Relaxed point defects in MgCaSeTe (P63mc)

Each is one defect in a periodic cell, named by the atoms that it adds and removes. Nearby atoms may have rearranged, and its site needn't be the most stable one. Unless it was free, the lattice is the bulk crystal's, which may come from another functional.

Ca in place of one Se atom (Ca15Mg14Se13Te14, charge -1, atomic moments summing to 0.3 μB), loosely relaxed in r2SCAN+rVV10:
56
Lattice="-8.336 -7.2192 0 -10.42 3.6096 0 0 0 -13.7411" pbc="T T T"
Mg -12.481 -4.745 -13.712
Mg -14.574 -1.241 -13.716
Mg -10.495 -1.205 -13.712
Mg -6.239 -1.195 -13.724
Mg -7.854 2.065 -13.552
Mg -8.299 -4.307 -13.356
Mg -2.543 -1.441 -13.35
Se -14.501 -3.622 -12.223
Se -10.552 -3.435 -12.213
Se -6.051 -3.427 -12.219
Se -12.614 -0.207 -12.205
Se -8.33 -0.152 -12.215
Se -4.395 0.112 -12.224
Ca -10.271 -6.087 -10.855
Ca -16.793 -2.385 -10.76
Ca -10.499 1.308 -10.779
Ca -8.332 -2.45 -10.472
Ca -4.117 -2.331 -10.45
Ca -6.312 1.218 -10.45
Ca -12.545 -2.43 -10.425
Te -12.467 -4.859 -8.563
Te -8.366 -4.839 -8.563
Te -14.656 -1.203 -8.56
Te -10.423 -1.152 -8.571
Te -2.051 -1.177 -8.553
Te -8.403 2.443 -8.607
Te -6.266 -1.204 -8.502
Mg -10.41 -6.035 -6.883
Mg -16.706 -2.403 -6.894
Mg -12.508 -2.403 -6.906
Mg -8.358 -2.422 -6.876
Mg -4.137 -2.4 -6.866
Mg -10.415 1.22 -6.89
Mg -6.267 1.234 -6.883
Se -18.752 -3.609 -5.368
Se -14.595 -3.613 -5.426
Se -10.392 -3.603 -5.415
Se -6.265 -3.616 -5.393
Se -12.502 0.012 -5.407
Se -8.328 0.011 -5.404
Se -4.157 -0.012 -5.391
Ca -12.476 -4.79 -3.745
Ca -14.571 -1.201 -3.724
Ca -10.421 -1.212 -3.719
Ca -6.245 -1.223 -3.714
Ca -8.314 2.39 -3.675
Ca -8.323 -4.802 -3.642
Ca -2.085 -1.193 -3.635
Te -6.158 1.173 -1.767
Te -10.482 -5.943 -1.737
Te -16.577 -2.392 -1.737
Te -12.51 -2.402 -1.734
Te -8.333 -2.366 -1.697
Te -4.18 -2.429 -1.71
Te -10.399 1.115 -1.734
Ca -10.413 3.603 -0.069

Ca in place of one Te atom (Ca15Mg14Se14Te13, charge +2), relaxed in r2SCAN+rVV10:
56
Lattice="-8.336 -7.2192 0 -10.42 3.6096 0 0 0 -13.7411" pbc="T T T"
Se -14.583 -3.613 -12.295
Se -10.447 -3.607 -12.344
Se -6.237 -3.6 -12.331
Se -12.497 -0.012 -12.293
Se -8.335 -0.006 -12.294
Se -4.162 -0.016 -12.311
Se -10.407 3.573 -12.348
Ca -10.371 -6.005 -10.705
Ca -8.342 -2.463 -10.682
Ca -16.712 -2.39 -10.671
Ca -12.499 -2.428 -10.624
Ca -4.168 -2.41 -10.637
Ca -10.403 1.205 -10.621
Ca -6.236 1.19 -10.62
Te -12.415 -4.844 -8.581
Te -6.266 -1.257 -8.59
Te -14.611 -1.205 -8.624
Te -10.407 -1.238 -8.608
Te -2.068 -1.159 -8.625
Te -8.32 2.428 -8.593
Ca -8.388 -4.802 -7.77
Mg -4.177 -2.467 -6.921
Mg -12.464 -2.397 -6.921
Mg -10.458 1.233 -6.922
Mg -6.239 1.187 -6.906
Mg -16.204 -2.66 -6.79
Mg -8.342 -1.859 -6.764
Mg -10.882 -6.336 -6.733
Se -8.357 -7.106 -5.579
Se -10.307 -3.662 -5.56
Se -6.357 -3.676 -5.572
Se -12.508 0.004 -5.455
Se -14.427 -3.675 -5.335
Se -4.319 -0.119 -5.306
Se -8.365 0.177 -5.324
Ca -8.333 -4.815 -3.67
Ca -14.577 -1.18 -3.699
Ca -10.446 -1.203 -3.694
Ca -2.073 -1.232 -3.681
Ca -12.438 -4.854 -3.626
Ca -6.331 -1.245 -3.617
Ca -8.33 2.483 -3.628
Te -10.392 -6.043 -1.715
Te -16.657 -2.375 -1.715
Te -12.505 -2.406 -1.741
Te -8.376 -2.412 -1.709
Te -4.176 -2.408 -1.733
Te -10.413 1.206 -1.738
Te -6.249 1.207 -1.717
Mg -12.514 -4.817 -0.036
Mg -8.332 -4.817 -0.033
Mg -14.567 -1.196 -0.034
Mg -10.442 -1.194 -0.037
Mg -6.253 -1.196 -0.031
Mg -2.077 -1.236 -0.041
Mg -8.323 2.392 -0.03

Ca in place of one Te atom (Ca15Mg14Se14Te13, charge +4), loosely relaxed in r2SCAN+rVV10:
56
Lattice="-8.336 -7.2192 0 -10.42 3.6096 0 0 0 -13.7411" pbc="T T T"
Mg -8.327 -4.784 -13.723
Se -14.427 -3.674 -12.372
Se -4.304 -0.073 -12.398
Se -10.388 -3.572 -12.266
Se -6.285 -3.579 -12.279
Se -12.526 0.041 -12.274
Se -8.368 0.099 -12.317
Se -8.33 -7.048 -12.002
Ca -10.741 -6.035 -10.881
Ca -16.338 -2.428 -10.881
Ca -8.335 -2.235 -10.727
Ca -12.455 -2.371 -10.613
Ca -4.223 -2.391 -10.626
Ca -10.441 1.219 -10.607
Ca -6.254 1.185 -10.621
Te -12.421 -4.795 -8.597
Te -14.653 -1.169 -8.617
Te -10.385 -1.236 -8.596
Te -6.317 -1.248 -8.564
Te -2.141 -1.101 -8.6
Te -8.268 2.513 -8.585
Ca -8.332 -6.321 -8.325
Mg -12.449 -2.376 -6.873
Mg -10.455 1.116 -6.852
Mg -4.224 -2.42 -6.831
Mg -6.242 1.153 -6.815
Mg -8.353 -2.141 -6.724
Mg -10.947 -6.016 -6.567
Mg -16.104 -2.411 -6.588
Se -8.348 -7.105 -5.591
Se -6.302 -3.664 -5.5
Se -10.346 -3.635 -5.497
Se -12.527 0.018 -5.457
Se -8.376 0.099 -5.378
Se -14.402 -3.687 -5.316
Se -4.31 -0.084 -5.291
Ca -8.325 -4.799 -3.654
Ca -10.446 -1.165 -3.673
Ca -2.096 -1.221 -3.673
Ca -8.316 2.455 -3.652
Ca -12.425 -4.829 -3.571
Ca -14.553 -1.193 -3.642
Ca -6.345 -1.237 -3.633
Te -10.361 -6.05 -1.652
Te -16.663 -2.383 -1.663
Te -12.467 -2.38 -1.706
Te -8.395 -2.402 -1.695
Te -4.206 -2.405 -1.741
Te -6.252 1.204 -1.747
Te -10.422 1.27 -1.689
Mg -12.489 -4.816 -0.116
Mg -2.156 -1.27 -0.072
Mg -14.526 -1.153 -0.084
Mg -6.317 -1.2 -0.098
Mg -8.267 2.4 -0.086
Mg -10.449 -1.149 -0.039

Ca in place of one Te atom (Ca15Mg14Se14Te13, charge -2), relaxed in r2SCAN+rVV10:
56
Lattice="-8.336 -7.2192 0 -10.42 3.6096 0 0 0 -13.7411" pbc="T T T"
Mg -8.305 -4.832 -13.709
Se -12.484 0.032 -12.361
Se -14.616 -3.562 -12.311
Se -10.424 -3.558 -12.339
Se -6.204 -3.556 -12.305
Se -8.351 -0.054 -12.304
Se -4.14 0.065 -12.318
Se -10.391 3.578 -12.344
Ca -12.476 -2.335 -10.653
Ca -10.343 -5.907 -10.595
Ca -4.105 -2.293 -10.617
Ca -10.422 1.24 -10.551
Ca -6.322 1.222 -10.637
Ca -16.749 -2.281 -10.491
Ca -8.332 -2.58 -10.448
Te -12.611 -4.707 -8.709
Te -14.425 -1.05 -8.699
Te -6.197 -1.154 -8.641
Te -10.413 -1.137 -8.593
Te -2.064 -1.073 -8.583
Te -8.362 2.451 -8.616
Ca -8.394 -5.545 -7.588
Mg -8.303 -2.259 -6.976
Mg -11.157 -6.056 -6.856
Mg -16 -2.407 -6.908
Mg -12.373 -2.38 -6.903
Mg -4.193 -2.414 -6.894
Mg -10.449 1.236 -6.864
Mg -6.351 1.188 -6.917
Se -10.4 -3.722 -5.493
Se -6.291 -3.727 -5.502
Se -14.424 -3.679 -5.381
Se -12.544 -0.018 -5.44
Se -8.373 -0.013 -5.437
Se -4.367 -0.102 -5.34
Se -10.396 3.477 -5.326
Ca -8.324 -4.886 -3.707
Ca -6.346 -1.285 -3.666
Ca -14.585 -1.195 -3.681
Ca -10.436 -1.246 -3.736
Ca -2.102 -1.236 -3.699
Ca -8.298 2.394 -3.689
Ca -12.446 -4.855 -3.628
Te -10.411 1.169 -1.76
Te -10.395 -6.045 -1.706
Te -8.372 -2.46 -1.722
Te -16.661 -2.417 -1.716
Te -12.506 -2.413 -1.739
Te -4.194 -2.405 -1.722
Te -6.252 1.18 -1.707
Mg -12.515 -4.788 -0.004
Mg -14.598 -1.187 -0.021
Mg -10.417 -1.189 -0.028
Mg -6.273 -1.21 -0.003
Mg -2.059 -1.215 -0.036
Mg -8.352 2.379 -0.014

Ca in place of one Te atom (Ca15Mg14Se14Te13, charge +3, atomic moments summing to 0.2 μB), loosely relaxed in r2SCAN+rVV10:
56
Lattice="-8.336 -7.2192 0 -10.42 3.6096 0 0 0 -13.7411" pbc="T T T"
Se -8.318 -7.175 -12.282
Se -14.564 -3.578 -12.32
Se -10.391 -3.568 -12.326
Se -6.248 -3.543 -12.312
Se -8.377 0.036 -12.275
Se -12.498 0.08 -12.301
Se -4.215 0.063 -12.321
Ca -10.464 -5.945 -10.741
Ca -16.609 -2.325 -10.736
Ca -12.439 -2.341 -10.713
Ca -4.162 -2.262 -10.674
Ca -8.329 -2.4 -10.641
Ca -10.429 1.305 -10.6
Ca -6.319 1.258 -10.643
Te -14.455 -1.032 -8.764
Te -12.591 -4.711 -8.697
Te -6.268 -1.176 -8.598
Te -10.377 -1.138 -8.621
Te -2.03 -0.939 -8.535
Te -8.402 2.673 -8.495
Ca -8.299 -5.618 -7.516
Mg -15.7 -2.457 -6.873
Mg -12.329 -2.394 -6.944
Mg -4.187 -2.421 -6.904
Mg -8.332 -2.118 -6.881
Mg -11.275 -6.118 -6.8
Mg -10.485 1.227 -6.79
Mg -6.372 1.171 -6.847
Se -10.26 -3.852 -5.682
Se -6.342 -3.892 -5.686
Se -12.552 -0.07 -5.462
Se -8.392 0.005 -5.382
Se -14.331 -3.752 -5.303
Se -4.394 -0.172 -5.286
Se -10.486 3.471 -5.277
Ca -8.325 -4.934 -3.651
Ca -10.46 -1.23 -3.685
Ca -8.321 2.402 -3.652
Ca -12.419 -4.916 -3.56
Ca -6.375 -1.275 -3.605
Ca -2.131 -1.284 -3.648
Ca -14.569 -1.248 -3.649
Te -10.39 -6.073 -1.66
Te -8.393 -2.463 -1.731
Te -16.65 -2.413 -1.696
Te -12.486 -2.427 -1.716
Te -4.223 -2.437 -1.718
Te -10.425 1.182 -1.719
Te -6.264 1.181 -1.701
Mg -2.083 -1.239 -0.051
Mg -12.515 -4.813 -0.041
Mg -8.311 -4.814 -0.021
Mg -14.571 -1.187 -0.042
Mg -10.432 -1.165 -0.042
Mg -6.295 -1.186 -0.036
Mg -8.347 2.397 -0.044

Ca in place of one Te atom (Ca15Mg14Se14Te13, charge +1, atomic moments summing to 0.4 μB), relaxed in r2SCAN+rVV10:
56
Lattice="-8.336 -7.2192 0 -10.42 3.6096 0 0 0 -13.7411" pbc="T T T"
Se -14.634 -3.653 -12.317
Se -10.486 -3.632 -12.317
Se -6.27 -3.608 -12.337
Se -12.559 -0.039 -12.323
Se -8.365 -0.032 -12.313
Se -4.137 -0.023 -12.28
Se -0.039 -0.025 -12.336
Ca -8.418 -2.466 -10.664
Ca -16.752 -2.446 -10.677
Ca -6.246 1.114 -10.65
Ca -10.495 1.185 -10.68
Ca -12.626 -2.455 -10.637
Ca -4.219 -2.446 -10.608
Ca -10.333 -5.969 -10.527
Te -10.604 -1.195 -8.689
Te -8.364 2.247 -8.704
Te -12.552 -4.852 -8.608
Te -6.346 -1.347 -8.568
Te -14.758 -1.247 -8.569
Te -2.152 -1.222 -8.626
Ca -7.646 -4.438 -7.66
Mg -10.553 -6.089 -6.95
Mg -12.51 -2.449 -6.902
Mg -6.192 1.099 -6.909
Mg -10.517 1.287 -6.932
Mg -16.273 -3.051 -6.842
Mg -4.173 -2.45 -6.849
Mg -8.676 -1.768 -6.834
Se -8.271 -7.136 -5.519
Se -10.314 -3.586 -5.527
Se -12.486 -0.012 -5.451
Se -4.154 -0.02 -5.429
Se -14.42 -3.718 -5.318
Se -6.202 -3.556 -5.34
Se -8.366 0.207 -5.344
Ca -12.388 -4.856 -3.661
Ca -8.289 -4.776 -3.695
Ca -14.564 -1.191 -3.696
Ca -10.432 -1.196 -3.677
Ca -6.251 -1.176 -3.68
Ca -2.047 -1.201 -3.726
Ca -8.329 2.483 -3.601
Te -10.373 -6.028 -1.722
Te -16.658 -2.377 -1.693
Te -12.5 -2.418 -1.724
Te -8.34 -2.379 -1.718
Te -4.15 -2.386 -1.738
Te -10.425 1.206 -1.71
Te -6.226 1.213 -1.702
Mg -12.5 -4.844 -0.017
Mg -8.345 -4.793 -0.033
Mg -14.595 -1.191 -0.044
Mg -10.442 -1.224 -0.031
Mg -6.239 -1.211 -0.031
Mg -2.114 -1.215 -0.027
Mg -8.345 2.387 -0.017

Ca in place of one Te atom (Ca15Mg14Se14Te13, charge -1, atomic moments summing to 0.4 μB), relaxed in r2SCAN+rVV10:
56
Lattice="-8.336 -7.2192 0 -10.42 3.6096 0 0 0 -13.7411" pbc="T T T"
Mg -8.308 -4.816 -13.735
Mg -6.285 -1.206 -13.737
Se -12.49 0.044 -12.351
Se -10.403 3.566 -12.374
Se -14.608 -3.582 -12.322
Se -10.426 -3.569 -12.34
Se -6.222 -3.561 -12.316
Se -8.353 -0.051 -12.289
Se -4.158 0.057 -12.327
Ca -12.486 -2.336 -10.676
Ca -10.354 -5.938 -10.646
Ca -16.73 -2.327 -10.598
Ca -4.121 -2.293 -10.644
Ca -10.413 1.235 -10.584
Ca -6.318 1.215 -10.644
Ca -8.335 -2.619 -10.398
Te -12.596 -4.714 -8.706
Te -14.473 -1.054 -8.705
Te -10.443 -1.127 -8.599
Te -6.175 -1.145 -8.63
Te -2.071 -1.06 -8.576
Te -8.371 2.495 -8.583
Ca -8.342 -5.403 -7.585
Mg -8.301 -2.215 -6.953
Mg -11.148 -6.088 -6.85
Mg -15.957 -2.458 -6.87
Mg -12.377 -2.396 -6.917
Mg -4.201 -2.411 -6.89
Mg -6.35 1.181 -6.914
Mg -10.459 1.255 -6.861
Se -10.396 -3.75 -5.496
Se -6.269 -3.701 -5.482
Se -12.528 -0.033 -5.448
Se -8.375 0.013 -5.432
Se -10.448 3.54 -5.354
Se -14.406 -3.722 -5.347
Se -4.357 -0.099 -5.319
Ca -8.317 -4.867 -3.691
Ca -10.438 -1.262 -3.739
Ca -6.344 -1.286 -3.656
Ca -14.573 -1.209 -3.681
Ca -2.095 -1.24 -3.696
Ca -8.328 2.398 -3.695
Ca -12.437 -4.861 -3.607
Te -10.413 1.155 -1.755
Te -10.392 -6.04 -1.685
Te -16.656 -2.43 -1.708
Te -12.502 -2.408 -1.713
Te -8.371 -2.447 -1.714
Te -4.186 -2.404 -1.716
Te -6.259 1.179 -1.704
Mg -12.512 -4.799 -0.006
Mg -14.603 -1.191 -0.022
Mg -10.398 -1.192 -0.019
Mg -2.062 -1.212 -0.044
Mg -8.351 2.366 -0.024

Mg in place of one Se atom (Ca14Mg15Se13Te14, charge +4), relaxed in r2SCAN+rVV10:
56
Lattice="-8.336 -7.2192 0 -10.42 3.6096 0 0 0 -13.7411" pbc="T T T"
Mg -6.253 -1.203 -13.665
Mg -12.577 -4.729 -13.594
Mg -10.458 -1.309 -13.598
Mg -14.482 -1.18 -13.6
Se -10.403 -3.655 -12.2
Se -14.643 -3.617 -12.199
Se -6.263 -3.643 -12.225
Se -12.487 0.045 -12.203
Se -8.352 0.015 -12.226
Se -4.145 -0.001 -12.227
Ca -12.505 -2.406 -10.479
Ca -8.313 -2.437 -10.474
Ca -4.156 -2.373 -10.47
Ca -6.289 1.195 -10.471
Ca -10.574 -5.946 -10.386
Ca -16.532 -2.314 -10.382
Ca -10.408 1.038 -10.389
Te -8.34 -4.887 -8.509
Te -12.566 -4.79 -8.495
Te -10.409 -1.269 -8.5
Te -14.538 -1.166 -8.494
Te -6.253 -1.206 -8.527
Te -2.024 -1.174 -8.505
Te -8.399 2.438 -8.503
Mg -8.297 -2.425 -6.883
Mg -4.17 -2.365 -6.879
Mg -6.285 1.179 -6.881
Mg -10.478 -5.979 -6.824
Mg -16.615 -2.379 -6.817
Mg -12.503 -2.404 -6.841
Mg -10.422 1.13 -6.824
Se -14.561 -3.612 -5.399
Se -10.431 -3.581 -5.403
Se -6.205 -3.607 -5.406
Se -12.518 -0.019 -5.398
Se -8.359 -0.043 -5.404
Se -4.192 0.038 -5.404
Se -8.332 -7.216 -5.015
Ca -8.324 -4.521 -3.772
Ca -2.33 -1.328 -3.765
Ca -6.252 -1.201 -3.755
Ca -8.09 2.253 -3.768
Ca -12.456 -4.764 -3.708
Ca -14.567 -1.259 -3.709
Ca -10.481 -1.186 -3.704
Mg -8.327 -7.21 -2.306
Te -4.313 -2.506 -1.711
Te -8.363 -2.224 -1.704
Te -6.077 1.137 -1.707
Te -12.504 -2.401 -1.621
Te -10.46 -5.955 -1.516
Te -16.591 -2.38 -1.527
Te -10.434 1.139 -1.523
Mg -8.309 -4.4 -0.07
Mg -2.453 -1.387 -0.072
Mg -7.988 2.175 -0.072

Mg in place of one Se atom (Ca14Mg15Se13Te14, charge -2), relaxed in r2SCAN+rVV10:
56
Lattice="-8.336 -7.2192 0 -10.42 3.6096 0 0 0 -13.7411" pbc="T T T"
Mg -12.454 -4.772 -13.733
Mg -14.585 -1.263 -13.734
Mg -10.472 -1.171 -13.734
Mg -6.254 -1.199 -13.72
Mg -8.317 -4.476 -13.493
Mg -2.389 -1.338 -13.491
Mg -8.079 2.219 -13.494
Mg -8.345 -7.207 -13.005
Se -14.409 -3.625 -12.257
Se -6.064 -3.475 -12.265
Se -10.505 -3.433 -12.257
Se -12.593 -0.166 -12.259
Se -4.376 0.088 -12.252
Se -8.31 -0.214 -12.249
Ca -10.353 -6.038 -10.821
Ca -16.751 -2.46 -10.823
Ca -10.431 1.293 -10.833
Ca -8.308 -2.497 -10.533
Ca -12.512 -2.403 -10.488
Ca -4.099 -2.335 -10.534
Ca -6.346 1.227 -10.534
Te -8.337 -4.859 -8.587
Te -12.484 -4.849 -8.583
Te -14.641 -1.204 -8.587
Te -10.404 -1.166 -8.585
Te -2.045 -1.183 -8.588
Te -8.384 2.428 -8.593
Te -6.257 -1.206 -8.544
Mg -10.416 -6.019 -6.908
Mg -16.679 -2.41 -6.906
Mg -12.507 -2.402 -6.914
Mg -8.35 -2.432 -6.899
Mg -4.137 -2.401 -6.9
Mg -10.425 1.209 -6.912
Mg -6.277 1.233 -6.902
Se -8.334 -7.216 -5.391
Se -14.588 -3.622 -5.407
Se -10.406 -3.6 -5.408
Se -6.263 -3.612 -5.401
Se -12.523 0.007 -5.407
Se -8.337 0.022 -5.401
Se -4.155 -0.003 -5.399
Ca -12.465 -4.821 -3.683
Ca -14.619 -1.224 -3.676
Ca -10.43 -1.161 -3.687
Ca -6.251 -1.196 -3.703
Ca -8.335 -4.819 -3.646
Ca -2.073 -1.188 -3.645
Ca -8.349 2.415 -3.639
Te -12.503 -2.4 -1.752
Te -10.408 -6.001 -1.66
Te -16.687 -2.41 -1.66
Te -8.341 -2.376 -1.723
Te -4.182 -2.409 -1.722
Te -10.434 1.217 -1.665
Te -6.226 1.205 -1.719

Mg in place of one Se atom (Ca14Mg15Se13Te14, charge +3, atomic moments summing to 0.2 μB), loosely relaxed in r2SCAN+rVV10:
56
Lattice="-8.336 -7.2192 0 -10.42 3.6096 0 0 0 -13.7411" pbc="T T T"
Mg -12.511 -4.749 -13.693
Mg -8.345 -4.212 -13.732
Mg -2.599 -1.492 -13.731
Mg -14.543 -1.228 -13.695
Mg -10.478 -1.23 -13.696
Mg -7.828 2.093 -13.733
Se -14.569 -3.634 -12.223
Se -10.431 -3.567 -12.22
Se -6.251 -3.589 -12.245
Se -12.553 -0.011 -12.22
Se -8.315 -0.026 -12.24
Se -4.198 -0.012 -12.243
Ca -10.511 -5.968 -10.491
Ca -16.593 -2.353 -10.49
Ca -12.511 -2.402 -10.458
Ca -8.318 -2.399 -10.458
Ca -4.192 -2.388 -10.459
Ca -10.419 1.111 -10.494
Ca -6.257 1.181 -10.459
Te -8.341 -4.857 -8.595
Te -2.049 -1.186 -8.597
Te -8.374 2.428 -8.593
Te -12.519 -4.809 -8.514
Te -14.586 -1.194 -8.513
Te -10.421 -1.211 -8.519
Te -6.256 -1.205 -8.487
Mg -10.402 -6.03 -6.857
Mg -16.696 -2.415 -6.854
Mg -12.505 -2.402 -6.858
Mg -8.335 -2.436 -6.863
Mg -4.144 -2.383 -6.86
Mg -10.417 1.23 -6.855
Mg -6.283 1.218 -6.862
Se -14.605 -3.629 -5.397
Se -10.389 -3.605 -5.399
Se -6.268 -3.646 -5.402
Se -12.516 0.031 -5.399
Se -8.369 0.036 -5.399
Se -4.125 0.012 -5.398
Se -8.338 -7.216 -5.342
Ca -12.467 -4.771 -3.771
Ca -14.574 -1.24 -3.768
Ca -10.47 -1.184 -3.767
Ca -6.254 -1.196 -3.837
Ca -8.324 -4.784 -3.695
Ca -2.104 -1.199 -3.691
Ca -8.318 2.394 -3.693
Te -4.301 -2.492 -1.8
Te -8.363 -2.233 -1.798
Te -6.089 1.146 -1.797
Te -12.506 -2.399 -1.699
Te -16.665 -2.411 -1.563
Te -10.397 -5.993 -1.548
Te -10.432 1.222 -1.547
Mg -8.327 -7.207 -0.308
Mg -6.252 -1.204 -0.007

Mg in place of one Se atom (Ca14Mg15Se13Te14, charge +1, atomic moments summing to 0.3 μB), relaxed in r2SCAN+rVV10:
56
Lattice="-8.336 -7.2192 0 -10.42 3.6096 0 0 0 -13.7411" pbc="T T T"
Mg -12.466 -4.772 -13.727
Mg -14.592 -1.248 -13.724
Mg -7.989 2.128 -13.713
Mg -8.364 -4.302 -13.611
Mg -8.302 -7.111 -13.307
Se -12.568 -0.005 -12.262
Se -4.162 0.007 -12.266
Se -14.549 -3.63 -12.248
Se -10.489 -3.452 -12.23
Se -6.186 -3.511 -12.242
Se -8.274 -0.079 -12.25
Ca -10.382 -5.954 -10.624
Ca -16.705 -2.395 -10.629
Ca -10.389 1.214 -10.637
Ca -12.537 -2.375 -10.492
Ca -8.318 -2.391 -10.482
Ca -4.162 -2.365 -10.489
Ca -6.235 1.194 -10.512
Te -12.482 -4.814 -8.563
Te -8.331 -4.823 -8.581
Te -14.627 -1.201 -8.56
Te -10.428 -1.174 -8.56
Te -2.04 -1.175 -8.614
Te -8.348 2.424 -8.609
Te -6.247 -1.194 -8.505
Mg -10.403 -6.022 -6.885
Mg -16.69 -2.423 -6.881
Mg -12.514 -2.406 -6.879
Mg -8.352 -2.421 -6.864
Mg -4.143 -2.408 -6.875
Mg -10.417 1.223 -6.894
Mg -6.261 1.227 -6.881
Se -6.278 -3.655 -5.389
Se -14.593 -3.649 -5.393
Se -10.397 -3.61 -5.389
Se -12.536 0.001 -5.405
Se -8.365 0.022 -5.404
Se -4.137 -0.002 -5.407
Se -10.419 3.602 -5.376
Ca -6.268 -1.208 -3.795
Ca -12.444 -4.822 -3.71
Ca -14.62 -1.275 -3.718
Ca -10.465 -1.171 -3.721
Ca -2.094 -1.214 -3.691
Ca -8.344 2.388 -3.666
Ca -8.334 -4.833 -3.641
Te -4.282 -2.493 -1.798
Te -8.363 -2.307 -1.761
Te -6.148 1.152 -1.76
Te -12.514 -2.412 -1.713
Te -10.368 -6.067 -1.561
Te -10.451 1.237 -1.612
Te -16.728 -2.472 -1.534
Mg -2.476 -1.454 -0.05
Mg -10.476 -1.175 0
Mg -6.235 -1.212 -0.001

Mg in place of one Se atom (Ca14Mg15Se13Te14, charge -1, atomic moments summing to 0.3 μB), relaxed in r2SCAN+rVV10:
56
Lattice="-8.336 -7.2192 0 -10.42 3.6096 0 0 0 -13.7411" pbc="T T T"
Mg -12.464 -4.771 -13.728
Mg -10.482 -1.179 -13.736
Mg -6.245 -1.179 -13.729
Mg -8.048 2.205 -13.683
Mg -8.291 -4.444 -13.512
Mg -2.398 -1.396 -13.516
Mg -8.396 -7.176 -13.06
Se -14.518 -3.639 -12.265
Se -10.513 -3.449 -12.25
Se -6.097 -3.446 -12.255
Se -12.614 -0.17 -12.252
Se -8.331 -0.101 -12.259
Se -4.342 0.076 -12.252
Ca -10.343 -6.04 -10.778
Ca -16.752 -2.377 -10.752
Ca -10.494 1.254 -10.758
Ca -12.542 -2.427 -10.488
Ca -8.328 -2.437 -10.533
Ca -4.121 -2.339 -10.512
Ca -6.312 1.214 -10.518
Te -12.481 -4.849 -8.577
Te -8.349 -4.832 -8.591
Te -14.639 -1.203 -8.576
Te -10.425 -1.173 -8.583
Te -2.06 -1.177 -8.575
Te -8.395 2.437 -8.625
Te -6.261 -1.202 -8.527
Mg -10.407 -6.019 -6.895
Mg -16.689 -2.411 -6.905
Mg -12.507 -2.408 -6.901
Mg -8.351 -2.426 -6.89
Mg -4.139 -2.404 -6.88
Mg -10.424 1.212 -6.908
Mg -6.268 1.233 -6.899
Se -18.749 -3.609 -5.39
Se -14.575 -3.631 -5.414
Se -10.391 -3.603 -5.399
Se -6.262 -3.627 -5.398
Se -12.514 0.008 -5.399
Se -8.335 0.015 -5.414
Se -4.138 -0.006 -5.393
Ca -12.428 -4.825 -3.687
Ca -14.605 -1.238 -3.694
Ca -10.423 -1.168 -3.695
Ca -6.243 -1.214 -3.729
Ca -8.324 2.401 -3.678
Ca -8.322 -4.828 -3.636
Ca -2.061 -1.192 -3.637
Te -6.175 1.182 -1.757
Te -16.672 -2.444 -1.652
Te -12.502 -2.404 -1.743
Te -8.334 -2.365 -1.716
Te -4.185 -2.431 -1.727
Te -10.394 1.216 -1.652
Te -10.364 -6.023 -1.593
Mg -14.599 -1.257 0.001

Mg in place of one Se atom (Ca14Mg15Se13Te14, charge -3, atomic moments summing to 0.3 μB), relaxed in r2SCAN+rVV10:
56
Lattice="-8.336 -7.2192 0 -10.42 3.6096 0 0 0 -13.7411" pbc="T T T"
Mg -12.445 -4.783 -13.735
Mg -14.597 -1.264 -13.728
Mg -10.472 -1.157 -13.736
Mg -6.25 -1.205 -13.707
Mg -8.334 -4.534 -13.515
Mg -2.326 -1.295 -13.51
Mg -8.129 2.237 -13.516
Mg -8.338 -7.206 -12.828
Se -14.416 -3.626 -12.27
Se -6.072 -3.487 -12.266
Se -10.497 -3.441 -12.271
Se -12.591 -0.154 -12.27
Se -8.317 -0.206 -12.26
Se -4.362 0.091 -12.256
Ca -10.292 -6.066 -10.782
Ca -16.782 -2.484 -10.768
Ca -10.433 1.348 -10.789
Ca -4.089 -2.332 -10.554
Ca -6.35 1.241 -10.554
Ca -8.311 -2.503 -10.549
Ca -12.507 -2.402 -10.515
Te -12.481 -4.843 -8.6
Te -14.632 -1.207 -8.603
Te -10.408 -1.163 -8.596
Te -6.253 -1.199 -8.571
Te -2.075 -1.19 -8.552
Te -8.356 2.413 -8.551
Te -8.326 -4.828 -8.548
Mg -10.416 -6.011 -6.913
Mg -16.665 -2.406 -6.903
Mg -12.5 -2.401 -6.919
Mg -8.343 -2.416 -6.902
Mg -4.146 -2.4 -6.903
Mg -10.429 1.207 -6.912
Mg -6.262 1.226 -6.902
Se -14.592 -3.612 -5.408
Se -10.419 -3.6 -5.412
Se -6.251 -3.605 -5.4
Se -12.528 -0.004 -5.416
Se -8.337 -0.003 -5.404
Se -4.186 0.004 -5.409
Se -0.002 -0.002 -5.403
Ca -12.482 -4.813 -3.686
Ca -8.336 -4.831 -3.653
Ca -14.617 -1.22 -3.666
Ca -10.433 -1.174 -3.686
Ca -6.249 -1.2 -3.683
Ca -2.071 -1.183 -3.658
Ca -8.36 2.409 -3.643
Te -10.432 -5.994 -1.729
Te -16.679 -2.409 -1.696
Te -12.507 -2.399 -1.746
Te -8.341 -2.392 -1.721
Te -4.165 -2.405 -1.71
Te -10.439 1.196 -1.723
Te -6.239 1.206 -1.712
